Relaxed structures from a DFT study of the midpoint of the slip by 1/6[11-2] on (111) in a random fcc Ag0.833Zn0.167 alloy

They can include metastable forms and reference structures, such as a clean host or a free molecule. Learned potentials proposed many of the starting structures, and made any amorphous part.

The alloy (Ag60Zn12), relaxed in r2SCAN with the slip held at 50% of its length:
72
Lattice="8.6202 -4.9768 0 0 9.9537 0 -0.7183 0.4147 14.1475" pbc="T T T"
Ag 5.024 -1.321 1.314
Ag 7.899 -1.261 1.31
Zn 2.126 -1.2 1.344
Ag 3.551 1.188 1.272
Ag 6.447 1.239 1.331
Ag 0.699 1.251 1.349
Ag 2.173 3.748 1.332
Ag 5.06 3.768 1.329
Zn 6.465 6.207 1.336
Ag 0.718 6.273 1.318
Ag 3.609 6.273 1.252
Ag 7.886 3.789 1.355
Ag 7.788 -2.952 3.647
Ag 3.571 -0.435 3.647
Ag 2.183 7.045 3.641
Ag 6.411 -0.421 3.669
Ag 4.991 2.116 3.68
Ag 7.872 2.094 3.681
Ag 0.683 4.545 3.671
Ag 3.639 4.603 3.655
Zn 6.461 4.568 3.667
Zn 5 7.048 3.663
Ag 0.717 9.531 3.678
Ag 2.131 2.11 3.752
Ag 7.922 -4.515 6.021
Ag 6.433 -2.054 5.995
Ag 7.908 0.403 6.015
Ag 4.996 0.471 6.032
Zn 0.678 2.904 5.989
Zn 3.602 2.897 6.015
Ag 6.462 2.942 5.999
Ag 2.162 5.293 6.009
Ag 5.034 5.397 5.961
Ag 0.751 7.874 6.032
Ag 3.575 7.88 6.029
Ag 2.125 0.475 6.087
Ag 7.949 -1.286 8.309
Ag 2.15 3.643 8.305
Ag 4.994 3.697 8.324
Ag 5.006 -1.276 8.399
Zn 0.702 1.231 8.383
Ag 3.548 1.17 8.396
Ag 6.493 1.24 8.371
Ag 7.949 3.772 8.366
Ag 3.61 6.193 8.403
Ag 6.466 6.214 8.362
Ag 0.761 6.253 8.368
Zn 2.169 8.69 8.361
Zn 5.07 -2.92 10.707
Ag 7.888 -2.91 10.684
Ag 0.765 -0.407 10.668
Ag 6.487 -0.432 10.705
Ag 2.161 2.068 10.72
Ag 5.037 2.082 10.705
Ag 7.946 2.097 10.737
Zn 3.597 4.526 10.677
Ag 0.77 4.561 10.682
Ag 6.395 4.581 10.706
Ag 2.261 7.028 10.715
Ag 3.612 -0.472 10.77
Ag 7.945 -4.574 13.033
Zn 3.619 -2.068 13.022
Zn 2.146 0.444 13.049
Ag 3.585 2.92 13.037
Ag 2.164 5.391 13.019
Ag 4.999 5.443 13.043
Ag 6.394 -2.094 13.07
Ag 4.961 0.411 13.076
Ag 7.902 0.424 13.052
Ag 0.706 2.888 13.065
Ag 6.493 2.911 13.076
Ag 0.87 7.958 13.113

The alloy (Ag60Zn12), relaxed in r2SCAN with the slip held at 50% of its length:
72
Lattice="8.6202 -4.9768 0 0 9.9537 0 0 -0.8295 14.1469" pbc="T T T"
Zn 7.167 -4.124 1.187
Ag 5.712 -1.672 1.17
Ag 8.603 -1.713 1.221
Zn 2.867 -1.642 1.211
Ag 1.463 0.781 1.232
Ag 7.168 0.812 1.244
Ag 4.265 0.801 1.254
Ag 2.873 3.34 1.265
Ag 5.775 3.362 1.271
Ag 8.585 3.358 1.294
Ag 1.451 5.855 1.259
Ag 4.348 5.864 1.277
Ag 8.49 -4.196 3.554
Ag 4.278 -1.676 3.594
Ag 7.121 -1.644 3.623
Ag 1.458 8.292 3.622
Ag 5.722 0.891 3.68
Ag 8.603 0.862 3.667
Ag 1.389 3.294 3.67
Ag 4.353 3.347 3.666
Zn 7.19 3.298 3.682
Ag 2.896 5.764 3.695
Zn 5.73 5.814 3.656
Ag 2.838 0.875 3.758
Ag 7.164 -3.294 5.944
Ag 5.71 -0.78 6.002
Zn 1.391 1.647 5.986
Zn 4.314 1.648 6.023
Ag 7.183 1.699 5.997
Ag 2.874 4.037 6.025
Ag 0.002 4.143 6
Ag 5.752 4.158 5.951
Ag 1.468 6.639 6.027
Ag 4.301 6.644 6.021
Ag 0.025 9.18 5.974
Ag 2.844 -0.778 6.069
Ag 0.049 2.445 8.285
Ag 2.869 2.394 8.318
Ag 5.711 2.456 8.314
Ag 7.188 4.973 8.327
Ag 0.045 7.512 8.349
Ag 5.733 -2.52 8.373
Ag 4.268 -0.084 8.382
Zn 1.427 -0.022 8.373
Ag 7.208 -0.004 8.352
Ag 1.475 5.009 8.365
Ag 4.327 4.953 8.399
Zn 2.879 7.449 8.352
Ag 8.615 -4.158 10.649
Ag 7.211 -1.67 10.673
Ag 2.888 0.811 10.712
Ag 5.75 0.846 10.683
Ag 1.493 3.316 10.686
Zn 4.312 3.277 10.683
Ag 7.116 3.348 10.683
Ag 0.036 5.832 10.718
Ag 2.974 5.777 10.721
Zn 5.788 5.804 10.687
Ag 1.477 8.303 10.663
Ag 4.329 -1.73 10.759
Ag 7.133 -3.334 12.998
Zn 2.881 -0.81 13.043
Ag 5.71 -0.825 13.029
Ag 1.447 1.63 13.039
Ag 4.312 1.664 13.041
Ag 0.017 4.15 13.045
Ag 2.895 4.161 13.048
Ag 5.713 4.191 13.009
Ag 0.005 9.13 13.04
Ag 7.21 1.667 13.052
Zn 4.299 6.648 13.055
Ag 1.542 6.713 13.081

The alloy (Ag60Zn12), relaxed in r2SCAN with the slip held at 50% of its length:
72
Lattice="8.6202 -4.9768 0 0 9.9537 0 0.7183 0.4147 14.1401" pbc="T T T"
Ag 5.715 -1.699 1.235
Ag 8.606 -1.69 1.231
Ag 1.451 0.8 1.212
Ag 4.271 0.822 1.241
Ag 7.155 0.825 1.232
Ag 8.614 3.347 1.239
Ag 5.767 3.371 1.229
Ag 1.441 5.832 1.245
Zn 7.177 5.8 1.165
Ag 4.327 5.857 1.21
Zn 2.87 8.321 1.242
Ag 2.883 3.343 1.282
Ag 8.449 -3.41 3.505
Zn 7.193 4.127 3.482
Zn 5.716 6.682 3.526
Ag 4.276 -0.814 3.575
Ag 7.131 -0.836 3.579
Ag 5.729 1.722 3.626
Ag 8.607 1.65 3.571
Ag 1.423 4.119 3.643
Ag 4.414 4.201 3.627
Ag 2.918 6.644 3.576
Ag 1.409 9.106 3.578
Ag 2.804 1.684 3.66
Ag 6.433 5.374 5.796
Ag 7.878 2.961 5.919
Ag 5.022 -2.106 5.967
Ag 7.922 -2.052 5.968
Ag 6.445 0.448 6.019
Ag 0.769 0.497 5.988
Zn 2.142 2.903 6.026
Zn 5.007 2.881 6.019
Ag 3.551 5.297 6.023
Ag 0.712 5.41 6.012
Ag 2.181 7.894 6.013
Ag 3.586 0.462 6.065
Ag 7.891 -3.746 8.291
Zn 3.612 -1.277 8.332
Ag 7.926 1.253 8.348
Ag 3.594 3.643 8.316
Ag 0.765 3.701 8.301
Ag 6.438 3.706 8.262
Ag 0.759 8.749 8.323
Ag 6.44 -1.283 8.363
Zn 2.144 1.223 8.361
Ag 4.986 1.163 8.378
Ag 5.049 6.189 8.364
Ag 2.197 6.262 8.368
Ag 2.199 -0.411 10.635
Ag 0.701 2.06 10.634
Ag 7.837 4.585 10.645
Zn 6.505 -2.915 10.665
Ag 7.92 -0.424 10.671
Ag 3.596 2.058 10.703
Ag 6.466 2.093 10.671
Zn 5.034 4.525 10.661
Ag 2.211 4.562 10.678
Ag 3.711 7.025 10.706
Ag 0.762 7.075 10.711
Ag 5.047 -0.476 10.752
Ag 7.845 -2.089 13.004
Ag 0.727 0.418 13.008
Zn 3.604 0.442 13.035
Ag 6.421 0.403 13.042
Ag 2.156 2.882 13.033
Ag 5.024 2.906 13.018
Ag 7.924 2.909 13.021
Ag 0.729 5.397 13.033
Ag 3.607 5.396 13.021
Ag 6.429 5.434 12.961
Zn 5.032 -2.051 13.051
Ag 2.286 7.96 13.067

The alloy (Ag60Zn12), relaxed in r2SCAN with the slip held at 50% of its length:
72
Lattice="8.6202 -4.9768 0 0 9.9537 0 -0.7183 0.4147 14.1553" pbc="T T T"
Ag 5.724 -1.706 1.214
Zn 2.864 -1.635 1.222
Ag 1.463 0.797 1.191
Ag 4.276 0.821 1.214
Ag 7.162 0.829 1.216
Ag -0.018 3.277 1.192
Ag 2.871 3.335 1.23
Ag 5.772 3.379 1.202
Ag 1.428 5.839 1.231
Zn 7.185 5.797 1.178
Ag 4.319 5.867 1.181
Ag -0.011 8.331 1.241
Ag 4.291 -0.85 3.533
Ag -0.103 1.596 3.501
Zn 7.19 4.149 3.531
Ag 4.345 4.184 3.537
Ag 2.884 6.633 3.548
Zn 5.738 6.632 3.527
Ag 7.138 -0.824 3.554
Ag 2.836 1.691 3.645
Ag 5.719 1.712 3.578
Ag 1.394 4.127 3.58
Ag -0.029 6.665 3.595
Ag 1.425 9.114 3.57
Ag 5.768 4.981 5.801
Ag 7.173 -2.451 5.857
Ag 2.857 0.009 5.942
Ag 0.019 0.084 5.934
Ag 5.702 0.05 5.934
Zn 1.389 2.494 5.899
Zn 4.283 2.463 5.886
Ag 7.153 2.538 5.912
Ag 2.888 4.878 5.915
Ag 0.006 4.986 5.93
Ag 4.325 7.432 5.882
Ag 1.465 7.48 5.974
Ag 5.011 3.689 8.211
Ag 7.893 -1.268 8.319
Zn 0.723 1.236 8.331
Ag 3.567 1.194 8.315
Ag 6.501 1.243 8.349
Ag 2.107 3.651 8.295
Ag 7.988 3.764 8.332
Ag 6.486 6.196 8.268
Zn 2.18 -1.259 8.355
Ag 4.984 -1.285 8.356
Ag 0.756 6.243 8.365
Ag 3.605 6.181 8.365
Zn 5.075 -2.921 10.639
Ag 7.883 -2.924 10.633
Ag 0.763 -0.404 10.65
Zn 3.595 4.519 10.635
Ag 6.392 4.581 10.632
Ag 3.611 -0.464 10.732
Ag 6.478 -0.423 10.681
Ag 2.166 2.058 10.671
Ag 5.029 2.096 10.654
Ag 7.946 2.099 10.714
Ag 0.77 4.561 10.677
Ag 2.278 7.024 10.701
Ag 7.905 -4.563 13.011
Ag 6.406 -2.096 12.998
Zn 3.595 -2.041 13.04
Zn 2.166 0.448 13.025
Ag 4.984 0.405 13.037
Ag 7.915 0.418 13.031
Ag 0.722 2.874 13.01
Ag 3.59 2.908 13.001
Ag 6.49 2.908 13.02
Ag 2.171 5.399 13.014
Ag 4.993 5.436 12.951
Ag 0.847 7.958 13.067

The alloy (Ag60Zn12), relaxed in r2SCAN with the slip held at 50% of its length:
72
Lattice="8.6202 -4.9768 0 0 9.9537 0 0 -0.8295 14.15" pbc="T T T"
Zn 7.184 -4.144 1.17
Ag 5.732 -1.705 1.193
Ag 8.609 -1.701 1.179
Zn 2.865 -1.644 1.212
Ag 1.464 0.79 1.179
Ag 4.275 0.807 1.186
Ag 7.157 0.828 1.191
Ag 2.878 3.328 1.234
Ag 5.767 3.387 1.191
Ag 8.597 3.362 1.242
Ag 1.426 5.841 1.223
Ag 4.323 5.875 1.177
Ag 8.522 -3.384 3.488
Zn 5.733 -3.321 3.543
Ag 4.286 -0.849 3.521
Ag 7.137 -0.836 3.531
Ag 5.716 1.721 3.541
Ag 4.351 4.194 3.545
Zn 7.177 4.16 3.534
Ag 2.889 6.627 3.544
Ag 1.435 -0.846 3.556
Ag 2.843 1.695 3.633
Ag 8.584 1.679 3.573
Ag 1.395 4.128 3.567
Ag 7.168 -2.475 5.849
Ag 5.748 4.984 5.849
Ag 4.299 -2.485 5.885
Ag 0.014 0.051 5.899
Ag 5.722 0.071 5.872
Zn 1.4 2.483 5.873
Zn 4.313 2.49 5.889
Ag 7.175 2.538 5.883
Ag 2.876 4.871 5.922
Ag 0.007 4.965 5.911
Ag 1.468 7.448 5.933
Ag 2.839 0.05 5.952
Zn 2.878 -1.667 8.222
Ag 5.745 -1.646 8.202
Zn 1.418 0.792 8.241
Ag 4.275 0.754 8.236
Ag 0.053 3.236 8.192
Ag 2.878 3.214 8.232
Ag 5.693 3.278 8.219
Ag 0.052 8.333 8.244
Ag 7.149 -4.17 8.262
Ag 7.229 0.821 8.255
Ag 1.49 5.819 8.303
Ag 4.32 5.842 8.283
Ag 4.317 -1.722 10.636
Ag 7.194 -1.661 10.62
Ag 0.007 0.823 10.603
Ag 2.867 0.823 10.63
Ag 5.746 0.861 10.641
Ag 7.129 3.366 10.626
Ag 1.49 8.266 10.64
Ag 1.475 3.33 10.658
Zn 4.319 3.275 10.651
Ag 3.005 5.725 10.741
Ag 0.036 5.828 10.703
Zn 5.785 5.819 10.662
Ag 5.709 4.201 12.943
Ag 7.138 -3.331 12.971
Zn 2.887 -0.807 12.982
Ag 5.699 -0.85 12.982
Ag 1.449 1.625 12.995
Ag 4.309 1.653 12.987
Ag 7.207 1.672 13.005
Ag 0.006 4.149 13.012
Ag 2.882 4.137 13.033
Zn 4.316 6.688 13.016
Ag 0.005 9.131 12.998
Ag 1.557 6.715 13.068

The alloy (Ag60Zn12), relaxed in r2SCAN with the slip held at 50% of its length:
72
Lattice="8.6202 -4.9768 0 0 9.9537 0 0.7183 0.4147 14.1524" pbc="T T T"
Ag 5.711 -1.705 1.205
Ag 8.606 -1.677 1.193
Ag 1.446 0.809 1.191
Ag 4.275 0.821 1.181
Ag 7.152 0.817 1.156
Ag 2.89 3.342 1.194
Ag 5.774 3.362 1.167
Ag 8.61 3.351 1.193
Ag 1.444 5.846 1.158
Zn 7.189 5.796 1.193
Ag 4.32 5.854 1.161
Zn 2.859 8.313 1.209
Ag 8.508 -3.371 3.497
Ag 4.275 -0.845 3.533
Ag 7.127 -0.832 3.53
Ag 5.72 1.705 3.535
Ag 8.595 1.671 3.514
Ag 1.407 4.132 3.531
Ag 4.366 4.184 3.522
Zn 7.183 4.15 3.504
Ag 2.9 6.629 3.516
Zn 5.724 6.644 3.55
Ag 1.425 9.116 3.536
Ag 2.84 1.694 3.625
Ag 7.187 2.528 5.836
Ag 5.763 4.987 5.821
Ag 7.151 -2.457 5.869
Ag 8.629 -0.011 5.86
Ag 5.703 0.057 5.897
Zn 1.394 2.487 5.855
Zn 4.316 2.473 5.874
Ag 2.887 4.864 5.874
Ag 8.638 5.037 5.882
Ag 1.47 7.458 5.88
Ag 4.295 7.464 5.91
Ag 2.836 0.055 5.962
Ag 8.679 -1.692 8.178
Ag 7.209 0.816 8.2
Ag 2.881 3.216 8.19
Ag 5.724 3.28 8.164
Ag 8.658 3.361 8.199
Ag 1.479 5.828 8.205
Ag 7.189 5.817 8.235
Zn 2.883 8.283 8.218
Ag 5.705 -1.683 8.301
Ag 4.248 0.733 8.289
Zn 1.427 0.83 8.253
Ag 4.338 5.773 8.264
Ag 5.767 1.662 10.524
Ag 8.64 1.666 10.548
Zn 4.309 4.118 10.512
Ag 2.932 6.645 10.519
Ag 1.456 9.123 10.493
Ag 8.619 -3.334 10.551
Ag 7.234 -0.858 10.555
Ag 1.524 4.148 10.568
Ag 7.093 4.171 10.564
Zn 5.764 6.637 10.603
Ag 2.912 1.632 10.656
Ag 4.357 -0.877 10.791
Ag 5.007 2.907 12.915
Ag 3.613 5.393 12.906
Ag 7.883 -2.073 13.021
Ag 0.74 0.419 12.978
Ag 6.373 0.37 12.965
Ag 2.152 2.897 13.022
Ag 7.914 2.907 12.965
Ag 0.715 5.41 12.976
Ag 6.468 5.459 12.977
Ag 2.287 7.966 12.993
Zn 5.043 -2.095 13.066
Zn 3.591 0.449 13.08

The alloy (Ag60Zn12), relaxed in r2SCAN with the slip held at 50% of its length:
72
Lattice="8.6171 -4.9751 0 0 9.9502 0 -0.7181 0.4146 14.1433" pbc="T T T"
Ag 2.191 3.785 1.148
Ag 0.731 1.284 1.24
Zn 2.13 -1.211 1.345
Ag 6.474 1.222 1.341
Ag 5.059 3.729 1.341
Ag 7.954 3.749 1.271
Zn 3.604 6.179 1.302
Ag 0.773 6.254 1.348
Ag 6.423 -3.696 1.389
Ag 4.921 -1.305 1.367
Ag 7.901 -1.233 1.371
Ag 3.59 1.221 1.371
Ag 0.738 -0.392 3.629
Ag 3.588 4.612 3.625
Ag 2.249 7.07 3.594
Zn 5.064 -2.894 3.691
Zn 7.941 -2.904 3.656
Ag 6.478 -0.467 3.697
Ag 3.6 -0.408 3.705
Ag 2.108 2.109 3.655
Ag 5.026 2.096 3.69
Ag 7.903 2.066 3.681
Ag 0.722 4.582 3.726
Ag 6.493 4.621 3.681
Ag 7.935 -4.534 5.998
Ag 6.477 -2.068 5.988
Ag 5.054 0.433 6.036
Zn 7.9 0.415 6.031
Ag 0.699 2.948 6.032
Ag 3.569 2.932 6.009
Ag 6.502 2.898 6.02
Zn 2.16 5.36 5.996
Ag 5.007 5.396 5.996
Ag 0.769 7.79 5.98
Ag 3.591 7.851 6.002
Ag 2.143 0.393 6.077
Zn 0.72 1.249 8.329
Ag 7.987 3.743 8.321
Ag 0.727 6.184 8.312
Ag 3.575 6.222 8.332
Ag 6.517 -3.732 8.37
Ag 7.919 -1.281 8.421
Ag 4.98 -1.247 8.37
Ag 3.509 1.219 8.397
Ag 6.466 1.232 8.353
Ag 2.146 3.727 8.363
Ag 5.039 3.721 8.363
Zn 2.166 8.681 8.363
Ag 0.721 -0.387 10.619
Ag 5.059 -2.913 10.711
Zn 7.857 -2.897 10.693
Ag 3.558 -0.437 10.734
Ag 6.498 -0.435 10.728
Ag 7.893 2.048 10.7
Ag 1.992 2.126 10.725
Ag 4.962 2.055 10.723
Ag 6.455 4.542 10.685
Zn 0.705 4.592 10.7
Ag 3.529 4.569 10.725
Ag 2.121 7.031 10.697
Ag 7.903 -4.511 12.953
Zn 0.693 2.916 12.995
Ag 6.438 2.868 13.045
Zn 2.16 5.416 12.985
Ag 6.51 -2.083 13.071
Ag 2.125 0.413 13.112
Ag 5.025 0.375 13.081
Ag 3.484 2.925 13.077
Ag -0.596 5.343 13.055
Ag 5.013 5.364 13.065
Ag 3.564 7.794 13.094
Ag 0.712 7.909 13.085

The alloy (Ag60Zn12), relaxed in r2SCAN with the slip held at 50% of its length:
72
Lattice="8.6171 -4.9751 0 0 9.9502 0 0 -0.8292 14.1445" pbc="T T T"
Ag 5.7 -1.69 1.214
Zn 2.863 -1.609 1.216
Ag 7.211 0.804 1.19
Ag 0.033 3.343 1.222
Ag 2.874 3.38 1.21
Ag 1.557 5.889 1.188
Ag 0.014 8.291 1.186
Ag 1.398 0.842 1.295
Ag 4.276 0.783 1.255
Ag 5.727 3.275 1.253
Zn 4.348 5.795 1.261
Ag 7.133 -4.148 1.424
Ag 7.196 -1.72 3.636
Ag 4.302 -1.649 3.616
Ag 5.773 0.868 3.625
Ag 7.208 3.445 3.639
Ag 0.023 5.799 3.611
Ag 2.96 5.78 3.602
Ag 1.461 8.31 3.59
Zn 0.041 0.848 3.708
Ag 2.851 0.846 3.703
Ag 1.428 3.322 3.719
Ag 4.312 3.333 3.691
Zn 5.738 5.833 3.721
Ag 7.199 -3.296 5.981
Ag 5.759 -0.816 5.974
Zn 8.602 -0.823 5.992
Ag 1.428 1.706 6.044
Ag 4.311 1.674 6.024
Ag 7.221 1.658 5.964
Zn 2.88 4.114 6.011
Ag 5.742 4.162 6.003
Ag 1.47 6.543 5.957
Ag 4.301 6.614 5.982
Ag 0.036 9.148 5.981
Ag 2.857 -0.868 6.065
Ag 5.698 -2.493 8.346
Zn 1.433 0.002 8.331
Ag 7.176 -0.019 8.293
Ag 1.441 4.944 8.286
Ag 4.298 4.981 8.323
Zn 2.875 7.43 8.347
Ag 0.074 7.477 8.301
Ag 4.223 -0.033 8.376
Ag 0.028 2.451 8.409
Ag 2.875 2.489 8.367
Ag 5.773 2.484 8.356
Ag 7.24 4.983 8.374
Ag 8.6 0.802 10.646
Ag 1.424 8.329 10.607
Zn 8.579 -4.144 10.711
Ag 4.268 -1.688 10.704
Ag 7.217 -1.688 10.685
Ag 5.692 0.809 10.675
Ag 2.709 0.887 10.714
Zn 1.431 3.34 10.688
Ag 4.263 3.328 10.726
Ag 7.177 3.324 10.705
Ag 2.842 5.773 10.677
Ag 5.768 5.796 10.72
Ag 7.222 -3.329 13.049
Ag 5.756 -0.855 13.015
Ag 7.165 1.644 13.006
Ag 4.243 1.654 13.035
Ag 0.128 4.101 12.989
Zn 2.88 4.126 13.016
Ag 8.61 4.21 13.015
Ag 1.426 6.655 12.992
Ag 2.841 -0.824 13.063
Zn 1.434 1.651 13.062
Ag 5.694 4.146 13.12
Ag 4.246 6.575 13.1

The alloy (Ag60Zn12), relaxed in r2SCAN with the slip held at 50% of its length:
72
Lattice="8.6171 -4.9751 0 0 9.9502 0 0.7181 0.4146 14.1456" pbc="T T T"
Ag 5.642 -1.728 1.231
Ag 8.647 -1.661 1.229
Ag 4.299 0.815 1.231
Ag 7.216 0.803 1.22
Ag 1.435 0.862 1.22
Ag 5.752 3.315 1.239
Ag 8.643 3.317 1.209
Ag 2.892 3.384 1.203
Zn 4.319 5.777 1.233
Ag 1.536 5.858 1.215
Zn 2.844 8.337 1.206
Ag 7.144 5.824 1.282
Zn 8.638 -3.308 3.533
Ag 7.136 -0.915 3.525
Ag 2.983 6.653 3.514
Ag 1.465 9.128 3.524
Ag 4.298 -0.79 3.569
Ag 8.646 1.626 3.627
Ag 2.844 1.707 3.614
Ag 5.759 1.691 3.563
Ag 1.393 4.148 3.649
Ag 4.339 4.227 3.598
Ag 7.238 4.207 3.592
Zn 5.788 6.643 3.57
Ag 5.017 -2.11 5.922
Ag 7.967 -2.04 5.939
Ag 0.73 0.455 5.908
Ag 2.16 7.779 5.947
Ag 6.491 0.412 5.953
Ag 5.028 2.913 5.999
Ag 7.918 2.899 6.001
Zn 0.719 5.385 6.046
Zn 3.581 5.368 5.983
Ag 6.429 5.414 5.961
Ag 3.567 0.372 6.059
Ag 2.198 2.968 6.069
Ag 7.958 -3.734 8.331
Zn 3.595 -1.275 8.333
Ag 6.417 -1.254 8.304
Zn 2.146 1.235 8.305
Ag 7.889 1.22 8.304
Ag 2.16 6.189 8.296
Ag 5.013 6.234 8.299
Ag 0.8 8.73 8.286
Ag 4.944 1.213 8.362
Ag 0.745 3.687 8.409
Ag 3.601 3.739 8.377
Ag 6.483 3.735 8.352
Ag 2.149 -0.387 10.597
Ag 0.699 7.026 10.65
Ag 6.493 -2.909 10.686
Ag 4.999 -0.446 10.682
Ag 7.933 -0.438 10.679
Zn 0.682 2.068 10.685
Ag 3.422 2.123 10.7
Ag 6.406 2.058 10.675
Zn 2.142 4.588 10.69
Ag 4.973 4.577 10.716
Ag 7.894 4.563 10.691
Ag 3.56 7.02 10.669
Ag 7.939 -2.076 13.025
Ag 3.577 0.408 13.036
Ag 6.481 0.385 13.025
Ag 0.719 0.473 12.987
Zn 2.16 2.909 13.042
Ag 4.961 2.897 13.023
Ag 7.886 2.888 13.019
Ag 0.838 5.351 13.007
Zn 3.581 5.374 13.002
Ag 2.145 7.895 13.006
Ag 6.396 5.386 13.078
Ag 4.965 7.815 13.074

The alloy (Ag60Zn12), relaxed in r2SCAN with the slip held at 50% of its length:
72
Lattice="8.6171 -4.9751 0 0 9.9502 0 -0.7181 0.4146 14.1385" pbc="T T T"
Ag 5.666 -1.721 1.23
Zn 2.845 -1.607 1.211
Ag 4.303 0.814 1.22
Ag 7.207 0.799 1.209
Ag 1.431 0.856 1.213
Ag 0.026 3.307 1.22
Ag 5.751 3.314 1.234
Ag 2.883 3.382 1.171
Ag 1.523 5.849 1.18
Zn 4.322 5.787 1.219
Ag 0.03 8.299 1.213
Ag 7.146 -4.126 1.276
Zn 5.786 -3.311 3.548
Ag 7.2 -0.884 3.54
Ag 4.316 -0.815 3.544
Ag 2.933 6.656 3.472
Ag 1.454 -0.817 3.56
Zn 0.045 1.656 3.551
Ag 2.842 1.689 3.582
Ag 5.745 1.688 3.57
Ag 1.432 4.16 3.624
Ag 4.317 4.212 3.557
Ag 7.212 4.213 3.594
Ag 0.011 6.62 3.58
Ag 7.19 -2.488 5.835
Ag 4.345 7.423 5.802
Ag 0.039 0.036 5.927
Ag 5.793 0.012 5.888
Ag 4.268 2.517 5.941
Ag 7.211 2.484 5.917
Zn -0.01 5 5.892
Zn 2.856 4.954 5.873
Ag 5.714 4.979 5.922
Ag 1.493 7.392 5.937
Ag 2.896 -0.048 5.967
Ag 1.394 2.53 5.954
Ag 3.582 6.224 8.218
Ag 6.554 -3.726 8.339
Ag 4.973 -1.255 8.278
Ag 7.958 -1.286 8.291
Zn 0.735 1.23 8.315
Ag 6.407 1.238 8.326
Ag 7.974 3.734 8.311
Ag 2.187 3.751 8.306
Ag 0.683 6.184 8.308
Zn 2.156 8.669 8.344
Ag 3.484 1.22 8.369
Ag 5.058 3.737 8.36
Ag 6.516 -0.463 10.633
Ag 0.718 -0.379 10.596
Ag 2.127 7.021 10.642
Zn 7.861 -2.897 10.662
Ag 3.572 -0.448 10.669
Ag 1.981 2.144 10.684
Ag 4.966 2.058 10.687
Ag 7.876 2.05 10.662
Zn 0.704 4.578 10.654
Ag 3.53 4.58 10.684
Ag 6.456 4.566 10.697
Ag 5.043 7.033 10.65
Ag 7.902 -4.501 12.978
Ag 6.497 -2.082 12.997
Ag 2.147 0.414 13.022
Ag 5.052 0.38 13.002
Zn 0.706 2.904 13.024
Ag 3.523 2.903 13.006
Ag 6.454 2.891 13.022
Ag -0.602 5.34 12.98
Zn 2.143 5.375 12.974
Ag 0.715 7.898 12.995
Ag 4.957 5.388 13.061
Ag 3.535 7.82 13.062

The alloy (Ag60Zn12), relaxed in r2SCAN with the slip held at 50% of its length:
72
Lattice="8.6171 -4.9751 0 0 9.9502 0 0 -0.8292 14.1459" pbc="T T T"
Ag 2.887 3.377 1.149
Ag 5.666 -1.719 1.233
Zn 2.848 -1.598 1.19
Ag 4.296 0.798 1.206
Ag 7.204 0.795 1.176
Ag 1.424 0.854 1.184
Ag 0.031 3.312 1.218
Ag 5.75 3.308 1.207
Zn 4.331 5.788 1.206
Ag 1.534 5.855 1.171
Ag 0.018 8.302 1.176
Ag 7.144 -4.12 1.271
Ag 7.198 -0.888 3.544
Ag 1.451 -0.817 3.514
Ag 8.615 1.641 3.529
Zn 0.041 1.663 3.54
Ag 2.837 1.691 3.547
Ag 5.742 1.675 3.537
Ag 4.323 4.211 3.538
Ag 2.96 6.657 3.463
Zn 5.786 -3.305 3.575
Ag 4.314 -0.825 3.56
Ag 1.439 4.177 3.613
Ag 7.205 4.212 3.567
Ag 1.474 7.379 5.835
Ag 4.305 -2.524 5.877
Ag 7.2 -2.485 5.857
Ag 0.033 0.036 5.879
Ag 2.858 -0.026 5.941
Ag 5.77 0.013 5.888
Zn 8.608 0.009 5.885
Ag 1.43 2.539 5.919
Ag 4.29 2.518 5.898
Ag 7.211 2.485 5.874
Zn 2.889 4.935 5.903
Ag 5.736 4.987 5.906
Zn 2.88 -1.691 8.2
Ag 5.727 -1.679 8.231
Zn 1.416 0.829 8.21
Ag 7.186 0.832 8.2
Ag 1.465 5.815 8.161
Ag 4.295 5.799 8.236
Ag 0.074 8.319 8.191
Ag 7.255 -4.144 8.295
Ag 4.228 0.761 8.26
Ag 0.024 3.334 8.261
Ag 2.842 3.277 8.312
Ag 5.742 3.293 8.251
Ag 4.254 -1.658 10.608
Ag 5.71 0.827 10.635
Ag 8.61 0.793 10.615
Ag 2.684 0.919 10.629
Ag 7.195 3.344 10.644
Ag 1.442 8.286 10.591
Zn 8.586 -4.141 10.663
Ag 7.212 -1.698 10.654
Zn 1.408 3.332 10.689
Ag 4.278 3.321 10.701
Ag 2.838 5.73 10.684
Ag 5.749 5.813 10.676
Ag 7.218 -3.321 13.012
Ag 5.755 -0.861 12.985
Ag 2.857 -0.823 12.991
Ag 4.249 1.643 12.989
Ag 7.171 1.644 12.98
Zn 1.43 1.655 13.008
Ag 0.114 4.101 12.978
Zn 2.874 4.128 12.997
Ag 8.612 4.201 12.954
Ag 1.429 6.649 12.993
Ag 5.685 4.146 13.055
Ag 4.254 6.593 13.064
